Relaxed structures: Fm-3m Pt(111) on Fm-3m PbTe(100)

10 cells of Pt(111) on 3 of PbTe(100), with [1-21] along [011]; the film is strained by −0.8% and −4.5% in the plane and +3.6% along its normal. The learned potential PET-MAD placed the film on the substrate, for up to three pairs of terminations. DFT then relaxed up to 6 Å on each side of the interface, with the rest of the substrate held and the rest of the film rigid, and the same atoms of each slab alone.

The interface (Pb21Pt60Te21), relaxed in r2SCAN+rVV10:
102
Lattice="4.6017 0 0 0 13.8051 0 0 0 48" pbc="T T F"
Te 2.296 2.303 7.025
Te 2.296 6.905 7.025
Te 2.296 11.506 7.025
Pb 4.596 0.011 7.175
Pb 4.596 4.613 7.175
Pb 4.596 9.214 7.175
Pb 2.304 2.302 10.147
Pb 2.304 6.903 10.147
Pb 2.304 11.505 10.147
Te 0 4.597 10.246
Te 0 9.199 10.246
Te 0 13.801 10.246
Pb 0 0 13.54
Te 2.301 2.301 13.54
Pb 0 4.602 13.54
Te 2.301 6.902 13.54
Pb 0 9.203 13.54
Te 2.301 11.504 13.54
Te 0 0 16.793
Pb 2.301 2.301 16.793
Te 0 4.602 16.793
Pb 2.301 6.902 16.793
Te 0 9.203 16.793
Pb 2.301 11.504 16.793
Pb 0 0 20.047
Te 2.301 2.301 20.047
Pb 0 4.602 20.047
Te 2.301 6.902 20.047
Pb 0 9.203 20.047
Te 2.301 11.504 20.047
Pb 2.219 11.503 23.145
Pb 2.204 2.315 23.185
Te 4.59 4.602 23.215
Pb 2.204 6.888 23.184
Te 4.59 9.209 23.173
Te 4.59 13.798 23.174
Te 2.794 2.237 26.511
Te 2.795 6.98 26.511
Pb 0.571 0.094 26.607
Pb 0.572 9.123 26.607
Pb 0.566 4.609 26.83
Te 2.974 11.511 27.067
Pt 2.301 1.904 29.088
Pt 2.301 7.312 29.087
Pt 2.254 10.057 29.171
Pt 2.254 12.965 29.171
Pt 4.56 0.518 29.259
Pt 4.58 3.242 29.276
Pt 2.273 4.608 29.269
Pt 4.58 5.974 29.276
Pt 4.559 8.699 29.259
Pt 4.598 11.511 29.277
Pt 1.544 0.454 31.523
Pt 1.544 8.757 31.523
Pt 3.821 1.841 31.601
Pt 1.524 3.21 31.613
Pt 3.822 4.606 31.647
Pt 1.524 6.001 31.614
Pt 3.821 7.371 31.601
Pt 3.826 10.129 31.609
Pt 1.519 11.508 31.577
Pt 3.826 12.888 31.609
Pt 3.033 0.453 33.929
Pt 0.74 1.825 33.922
Pt 3.044 3.21 33.945
Pt 3.044 5.99 33.945
Pt 0.739 7.375 33.923
Pt 3.033 8.748 33.929
Pt 0.737 10.125 33.937
Pt 3.032 11.503 33.934
Pt 0.737 12.88 33.938
Pt 0.748 4.6 33.955
Pt 4.538 0.453 36.267
Pt 2.237 1.834 36.267
Pt 4.538 3.214 36.267
Pt 2.237 4.595 36.267
Pt 4.538 5.975 36.267
Pt 2.237 7.356 36.267
Pt 4.538 8.736 36.267
Pt 2.237 10.117 36.267
Pt 4.538 11.497 36.267
Pt 2.237 12.878 36.267
Pt 1.464 0.45 38.605
Pt 3.764 1.831 38.605
Pt 1.464 3.211 38.605
Pt 3.764 4.592 38.605
Pt 1.464 5.972 38.605
Pt 3.764 7.353 38.605
Pt 1.464 8.733 38.605
Pt 3.764 10.114 38.605
Pt 1.464 11.494 38.605
Pt 3.764 12.875 38.605
Pt 2.986 0.452 40.987
Pt 0.685 1.832 40.987
Pt 2.986 3.213 40.987
Pt 0.685 4.593 40.987
Pt 2.986 5.974 40.987
Pt 0.685 7.355 40.987
Pt 2.986 8.735 40.987
Pt 0.685 10.116 40.987
Pt 2.986 11.496 40.987
Pt 0.685 12.877 40.987

The strained slab of Fm-3m Pt(111) alone (Pt60), relaxed in r2SCAN+rVV10:
60
Lattice="4.6017 0 0 0 13.8051 0 0 0 25.6" pbc="T T F"
Pt 0.017 0.345 6.965
Pt 2.318 1.726 6.965
Pt 0.017 3.106 6.966
Pt 2.318 4.487 6.965
Pt 0.017 5.867 6.966
Pt 2.318 7.248 6.966
Pt 0.017 8.628 6.967
Pt 2.318 10.009 6.966
Pt 0.017 11.389 6.967
Pt 2.318 12.77 6.965
Pt 1.526 0.382 9.313
Pt 3.827 1.762 9.313
Pt 1.526 3.143 9.314
Pt 3.827 4.523 9.313
Pt 1.526 5.904 9.314
Pt 3.827 7.284 9.314
Pt 1.526 8.665 9.314
Pt 3.827 10.046 9.315
Pt 1.526 11.426 9.314
Pt 3.827 12.807 9.313
Pt 3.042 0.424 11.643
Pt 0.741 1.805 11.643
Pt 3.042 3.185 11.643
Pt 0.741 4.566 11.643
Pt 3.042 5.946 11.643
Pt 0.741 7.327 11.643
Pt 3.042 8.707 11.643
Pt 0.741 10.088 11.644
Pt 3.042 11.469 11.643
Pt 0.741 12.849 11.643
Pt 4.551 0.447 13.97
Pt 2.251 1.828 13.97
Pt 4.551 3.208 13.97
Pt 2.251 4.589 13.97
Pt 4.551 5.97 13.97
Pt 2.251 7.35 13.97
Pt 4.551 8.73 13.97
Pt 2.251 10.111 13.97
Pt 4.551 11.492 13.97
Pt 2.251 12.872 13.97
Pt 1.477 0.444 16.307
Pt 3.778 1.825 16.307
Pt 1.477 3.205 16.307
Pt 3.778 4.586 16.307
Pt 1.477 5.966 16.307
Pt 3.778 7.347 16.307
Pt 1.477 8.727 16.307
Pt 3.778 10.108 16.307
Pt 1.477 11.488 16.307
Pt 3.778 12.869 16.307
Pt 3 0.446 18.689
Pt 0.699 1.827 18.689
Pt 3 3.207 18.689
Pt 0.699 4.588 18.689
Pt 3 5.968 18.689
Pt 0.699 7.349 18.689
Pt 3 8.729 18.689
Pt 0.699 10.11 18.689
Pt 3 11.49 18.689
Pt 0.699 12.871 18.689
